Relaxed surfaces of MnCo7 (Im-3m)

Miller indices refer to the conventional cell with roughly a = 5.6 Å. A slab's termination, or an adsorbate's site, needn't be the most stable one. Unless it was free, the lattice is the bulk crystal's, which may come from another functional.

A (110) slab with O added as an adsorbate (63 Co, 9 Mn and 1 O atoms, net moment 153 μB), relaxed in r2SCAN with the first 36 atoms held:
73
Lattice="-6.5259 4.6145 0 -1.6315 -9.2289 0 0 0 24.2706" pbc="T T F"
Co -4.071 -5.758 5.876
Co -7.349 -3.471 5.876
Co -2.455 -3.471 5.876
Co -5.703 -1.143 5.876
Co -0.808 -1.143 5.876
Co -4.086 1.143 5.876
Co -1.618 -5.778 6.009
Co -4.908 -3.451 6.009
Co -3.249 -1.163 6.009
Co -6.539 1.163 6.009
Co -1.645 1.163 6.009
Co -4.881 3.451 6.009
Co -3.263 -4.614 7.829
Mn -6.526 -2.307 7.843
Mn -1.631 -2.307 7.843
Co -4.894 0 7.829
Co 0 0 7.829
Mn -3.263 2.307 7.843
Co -2.447 -6.922 7.918
Co -5.71 -4.614 7.918
Co -0.816 -4.614 7.918
Co -4.079 -2.307 7.918
Co -2.447 0 7.918
Co -5.71 2.307 7.918
Co -4.079 -5.768 9.886
Co -1.631 -5.768 9.886
Co -7.342 -3.461 9.886
Co -4.894 -3.461 9.886
Co -2.447 -3.461 9.886
Co -5.71 -1.154 9.886
Co -3.263 -1.154 9.886
Co -0.816 -1.154 9.886
Co -6.526 1.154 9.886
Co -4.079 1.154 9.886
Co -1.631 1.154 9.886
Co -4.894 3.461 9.886
Co -2.45 -6.923 11.879
Co -5.711 -4.618 11.873
Mn -3.264 -4.614 11.902
Co -0.818 -4.617 11.878
Co -6.534 -2.31 11.885
Co -4.081 -2.308 11.867
Co -1.628 -2.301 11.879
Mn -4.898 -0.003 11.903
Co -2.447 0.01 11.88
Mn -0.004 -0.002 11.906
Co -5.709 2.307 11.876
Co -3.264 2.308 11.878
Co -4.9 -3.457 13.843
Co -3.257 -1.158 13.832
Co -3.243 -8.065 13.897
Co -6.524 -5.764 13.868
Co -4.096 -5.805 13.911
Co -1.638 -5.783 13.875
Co -7.328 -3.447 13.911
Co -2.419 -3.422 13.896
Co -5.732 -1.194 13.912
Co -0.822 -1.171 13.931
Co -6.529 1.152 13.851
Co -4.056 1.18 13.901
Co -5.648 -4.63 15.731
Co -4.063 -2.301 15.711
Co -7.326 0.008 15.723
Co -2.48 -0.036 15.715
Co -5.725 2.31 15.727
Co -2.446 -6.865 15.834
Co -3.244 -4.597 15.763
Co -4.903 -0.006 15.776
Co -0.02 -0.035 15.911
Mn -6.482 -2.297 16.135
Mn -1.635 -2.327 16.106
Mn -3.279 2.276 16.08
O -7.874 -3.187 17.056

A (110) slab with O added as an adsorbate (63 Co, 9 Mn and 1 O atoms, net moment 153.4 μB), relaxed in r2SCAN with the first 36 atoms held:
73
Lattice="-6.5259 4.6145 0 -1.6315 -9.2289 0 0 0 24.2706" pbc="T T F"
Mn -6.526 -2.307 5.67
Mn -1.631 -2.307 5.67
Mn -3.263 2.307 5.67
Co -2.447 -6.922 6.033
Co -5.71 -4.614 6.033
Co -3.263 -4.614 5.981
Co -0.816 -4.614 6.033
Co -4.079 -2.307 6.033
Co -4.894 0 5.981
Co -2.447 0 6.033
Co 0 0 5.981
Co -5.71 2.307 6.033
Co -4.098 -5.796 7.862
Co -1.63 -5.769 7.91
Co -4.896 -3.46 7.91
Co -7.322 -3.433 7.862
Co -2.428 -3.433 7.862
Co -5.73 -1.181 7.862
Co -3.261 -1.155 7.91
Co -0.835 -1.181 7.862
Co -6.527 1.155 7.91
Co -4.059 1.181 7.862
Co -1.633 1.155 7.91
Co -4.893 3.46 7.91
Co -2.447 -6.922 9.886
Co -5.71 -4.614 9.886
Mn -3.263 -4.614 9.886
Co -0.816 -4.614 9.886
Co -6.526 -2.307 9.886
Co -4.079 -2.307 9.886
Co -1.631 -2.307 9.886
Mn -4.894 0 9.886
Co -2.447 0 9.886
Mn 0 0 9.886
Co -5.71 2.307 9.886
Co -3.263 2.307 9.886
Co -3.263 -8.072 11.868
Co -4.076 -5.765 11.891
Co -1.624 -5.763 11.88
Co -7.344 -3.465 11.891
Co -4.897 -3.462 11.868
Co -2.445 -3.462 11.899
Co -5.706 -1.152 11.89
Co -3.26 -1.156 11.872
Co -0.813 -1.156 11.899
Co -4.079 1.15 11.89
Co -6.528 1.155 11.885
Co -4.896 3.452 11.88
Co -2.449 -6.919 13.837
Co -5.713 -4.613 13.837
Co -4.082 -2.318 13.845
Co -2.438 0.007 13.845
Co -3.263 -4.606 13.945
Mn -6.53 -2.305 13.911
Mn -1.644 -2.299 13.933
Co -7.332 0.017 13.881
Co -4.883 -0.008 13.939
Co -0.008 -0.003 13.945
Co -5.723 2.292 13.881
Mn -3.267 2.31 13.911
Co -3.267 -8.069 15.747
Co -6.489 -5.759 15.743
Co -1.628 -5.806 15.743
Co -4.902 -3.459 15.747
Co -3.318 -1.115 15.724
Co -4.068 -5.764 15.877
Co -7.342 -3.472 15.877
Co -5.72 -1.166 15.883
Co -6.477 1.119 15.858
Co -4.071 1.167 15.883
Co -2.481 -3.49 15.983
Co -0.8 -1.112 15.983
O -1.174 -2.631 17.015

A (110) slab (63 Co and 9 Mn atoms, net moment 152.7 μB), relaxed in r2SCAN with the first 36 atoms held:
72
Lattice="-6.5259 4.6145 0 -1.6315 -9.2289 0 0 0 24.2706" pbc="T T F"
Co -4.071 -5.758 5.876
Co -7.349 -3.471 5.876
Co -2.455 -3.471 5.876
Co -5.703 -1.143 5.876
Co -0.808 -1.143 5.876
Co -4.086 1.143 5.876
Co -1.618 -5.778 6.009
Co -4.908 -3.451 6.009
Co -3.249 -1.163 6.009
Co -6.539 1.163 6.009
Co -1.645 1.163 6.009
Co -4.881 3.451 6.009
Co -3.263 -4.614 7.829
Mn -6.526 -2.307 7.843
Mn -1.631 -2.307 7.843
Co -4.894 0 7.829
Co 0 0 7.829
Mn -3.263 2.307 7.843
Co -2.447 -6.922 7.918
Co -5.71 -4.614 7.918
Co -0.816 -4.614 7.918
Co -4.079 -2.307 7.918
Co -2.447 0 7.918
Co -5.71 2.307 7.918
Co -4.079 -5.768 9.886
Co -1.631 -5.768 9.886
Co -7.342 -3.461 9.886
Co -4.894 -3.461 9.886
Co -2.447 -3.461 9.886
Co -5.71 -1.154 9.886
Co -3.263 -1.154 9.886
Co -0.816 -1.154 9.886
Co -6.526 1.154 9.886
Co -4.079 1.154 9.886
Co -1.631 1.154 9.886
Co -4.894 3.461 9.886
Co -2.447 -6.922 11.874
Co -5.71 -4.614 11.874
Mn -3.263 -4.614 11.906
Co -0.816 -4.615 11.873
Co -6.526 -2.308 11.881
Co -4.079 -2.308 11.873
Co -1.632 -2.308 11.881
Mn -4.894 0 11.906
Co -2.447 0.001 11.874
Mn 0 0 11.907
Co -5.71 2.308 11.874
Co -3.263 2.307 11.88
Co -3.263 -8.074 13.861
Co -6.524 -5.768 13.861
Co -4.1 -5.798 13.912
Co -1.631 -5.77 13.861
Co -4.896 -3.461 13.861
Co -7.321 -3.432 13.915
Co -2.426 -3.43 13.913
Co -5.732 -1.185 13.913
Co -3.26 -1.156 13.858
Co -0.836 -1.183 13.915
Co -6.529 1.156 13.858
Co -4.057 1.185 13.914
Co -2.446 -6.922 15.74
Co -5.711 -4.613 15.74
Co -4.079 -2.305 15.735
Co -7.34 0 15.735
Co -2.449 -0.001 15.735
Co -5.71 2.305 15.735
Co -1.631 -9.228 15.797
Co -3.263 -4.615 15.79
Co -4.896 -0.002 15.789
Mn -6.523 -2.304 16.11
Mn -1.632 -2.308 16.11
Mn -3.263 2.308 16.108
